Relaxed structures: AuF2

In AuF2, one Au atom in 8 was replaced by Cu or Zn. All runs used one cell of 24 atoms, in which the atoms and the lattice relaxed.

AuF2 (Cmce), relaxed in vdW-DF (SIESTA):
{"group": "Cmce", "cell": {"a": 6.124, "b": 6.238, "c": 5.098}, "sites": [["Au", "4a", 0, 0, 0], ["F", "8e", 0.25, 0.1345, 0.25]]}

Cu substituting for Au in AuF2 (Cmce), 1 in 8, spin-polarized, relaxed in r2SCAN+D3(BJ) (our DFT code):
{"group": "C2/m", "cell": {"a": 10.052, "b": 11.55, "c": 7.864, "beta": 129.53}, "sites": [["Au", "2a", 0, 0, 0], ["Au", "2c", 0, 0, 0.5], ["Au", "2d", 0, 0.5, 0.5], ["Au", "4e", 0.25, 0.25, 0], ["Au", "4f", 0.25, 0.25, 0.5], ["Cu", "2b", 0, 0.5, 0], ["F", "8j", 0.0528, 0.1276, 0.8606], ["F", "8j", 0.0681, 0.3845, 0.8952], ["F", "8j", 0.1909, 0.3728, 0.6396], ["F", "8j", 0.2, 0.1203, 0.6377]]}

Cu substituting for Au in AuF2 (Cmce), 1 in 8, spin-polarized, relaxed in rVV10 (our DFT code):
{"group": "C2/m", "cell": {"a": 10.223, "b": 11.733, "c": 7.968, "beta": 129.73}, "sites": [["Au", "2b", 0, 0.5, 0], ["Au", "2c", 0, 0, 0.5], ["Au", "2d", 0, 0.5, 0.5], ["Au", "4e", 0.25, 0.25, 0], ["Au", "4f", 0.25, 0.25, 0.5], ["Cu", "2a", 0, 0, 0], ["F", "8j", 0.0523, 0.3724, 0.8595], ["F", "8j", 0.0677, 0.1159, 0.8939], ["F", "8j", 0.1913, 0.1272, 0.6407], ["F", "8j", 0.2, 0.3793, 0.6383]]}

Cu substituting for Au in AuF2 (Cmce), 1 in 8, spin-polarized, relaxed in vdW-DF (SIESTA):
{"group": "C2/m", "cell": {"a": 10.062, "b": 12.035, "c": 8.005, "beta": 128.32}, "sites": [["Au", "2a", 0, 0, 0], ["Au", "2c", 0, 0, 0.5], ["Au", "2d", 0, 0.5, 0.5], ["Au", "4e", 0.25, 0.25, 0], ["Au", "4f", 0.25, 0.25, 0.5], ["Cu", "2b", 0, 0.5, 0], ["F", "8j", 0.0486, 0.1264, 0.3575], ["F", "8j", 0.0636, 0.3824, 0.3598], ["F", "8j", 0.1793, 0.3835, 0.1062], ["F", "8j", 0.1959, 0.1333, 0.1466]]}

Zn substituting for Au in AuF2 (Cmce), 1 in 8, relaxed in r2SCAN+D3(BJ) (our DFT code):
{"group": "C2/m", "cell": {"a": 10.158, "b": 11.763, "c": 7.601, "beta": 129.1}, "sites": [["Au", "2a", 0, 0, 0], ["Au", "2c", 0, 0, 0.5], ["Au", "2d", 0, 0.5, 0.5], ["Au", "4e", 0.25, 0.25, 0], ["Au", "4f", 0.25, 0.25, 0.5], ["F", "8j", 0.0502, 0.3884, 0.3552], ["F", "8j", 0.0559, 0.1221, 0.3734], ["F", "8j", 0.1768, 0.3838, 0.1113], ["F", "8j", 0.1828, 0.1237, 0.1297], ["Zn", "2b", 0, 0.5, 0]]}

Zn substituting for Au in AuF2 (Cmce), 1 in 8, relaxed in rVV10 (our DFT code):
{"group": "C2/m", "cell": {"a": 10.368, "b": 11.807, "c": 7.849, "beta": 130.2}, "sites": [["Au", "2a", 0, 0, 0], ["Au", "2c", 0, 0, 0.5], ["Au", "2d", 0, 0.5, 0.5], ["Au", "4e", 0.25, 0.25, 0], ["Au", "4f", 0.25, 0.25, 0.5], ["F", "8j", 0.0538, 0.1268, 0.3674], ["F", "8j", 0.0633, 0.3836, 0.361], ["F", "8j", 0.179, 0.3836, 0.1125], ["F", "8j", 0.1887, 0.125, 0.1354], ["Zn", "2b", 0, 0.5, 0]]}

Zn substituting for Au in AuF2 (Cmce), 1 in 8, relaxed in vdW-DF (SIESTA):
{"group": "C2/m", "cell": {"a": 10.187, "b": 12.003, "c": 7.903, "beta": 128.88}, "sites": [["Au", "2a", 0, 0, 0], ["Au", "2c", 0, 0, 0.5], ["Au", "2d", 0, 0.5, 0.5], ["Au", "4e", 0.25, 0.25, 0], ["Au", "4f", 0.25, 0.25, 0.5], ["F", "8j", 0.0463, 0.1266, 0.3582], ["F", "8j", 0.0576, 0.3863, 0.3504], ["F", "8j", 0.1835, 0.3848, 0.1187], ["F", "8j", 0.1928, 0.127, 0.1458], ["Zn", "2b", 0, 0.5, 0]]}
